Relaxed crystal structures

InSbSiO6 (P312), relaxed in HSE06:
{"group": "P312", "cell": {"a": 4.933, "c": 4.591}, "sites": [["In", "1a", 0, 0, 0], ["Si", "1d", "1/3", "2/3", 0.5], ["Sb", "1f", "2/3", "1/3", 0.5], ["O", "6l", 0.3488, -0.0255, 0.2789]]}

InSiAsO6 (P312), relaxed in HSE06:
{"group": "P312", "cell": {"a": 4.732, "c": 4.597}, "sites": [["In", "1a", 0, 0, 0], ["Si", "1d", "1/3", "2/3", 0.5], ["As", "1f", "2/3", "1/3", 0.5], ["O", "6l", 0.366, -0.006, 0.2854]]}

InSiAsO6 (P-31c), relaxed in HSE06:
{"group": "P-31c", "cell": {"a": 4.732, "c": 9.192}, "sites": [["In", "2b", 0, 0, 0], ["Si", "2c", "1/3", "2/3", 0.25], ["As", "2d", "2/3", "1/3", 0.25], ["O", "12i", 0.3659, -0.0061, 0.1427]]}

InSiAsO6 (P2/m), relaxed in HSE06:
{"group": "P2/m", "cell": {"a": 4.729, "b": 8.206, "c": 4.601, "beta": 90.09}, "sites": [["In", "1a", 0, 0, 0], ["In", "1e", 0.5, 0.5, 0], ["Si", "2k", 0, 0.3397, 0.5], ["As", "2l", 0.5, 0.1724, 0.5], ["O", "2m", 0.3702, 0, 0.2807], ["O", "2n", 0.866, 0.5, 0.2904], ["O", "4o", 0.8196, 0.1861, 0.2875], ["O", "4o", 0.3098, 0.3172, 0.2828]]}

InSiAsO6 (P42nm), relaxed in HSE06:
{"group": "P4_2nm", "cell": {"a": 4.478, "c": 8.676}, "sites": [["In", "2a", 0, 0, 0], ["Si", "2a", 0, 0, 0.3315], ["As", "2a", 0, 0, 0.6669], ["O", "4c", 0.328, 0.328, 0.9962], ["O", "4c", 0.2934, 0.2934, 0.6878], ["O", "4c", 0.2897, 0.2897, 0.3131]]}

In2Si3TeO12 (P2), relaxed in HSE06:
{"group": "P2", "cell": {"a": 4.76, "b": 8.294, "c": 4.615, "beta": 90.38}, "sites": [["In", "1a", 0, 0, 0], ["In", "1c", 0.5, 0.5449, 0], ["Te", "1b", 0, 0.3528, 0.5], ["Si", "1b", 0, 0.7017, 0.5], ["Si", "1d", 0.5, 0.1696, 0.5], ["Si", "1d", 0.5, 0.8528, 0.5], ["O", "2e", 0.3634, 1.0166, 0.2915], ["O", "2e", 0.8678, 0.5302, 0.2773], ["O", "2e", 0.805, 0.1948, 0.2775], ["O", "2e", 0.8094, 0.8347, 0.2876], ["O", "2e", 0.333, 0.3316, 0.2802], ["O", "2e", 0.31, 0.7067, 0.2936]]}
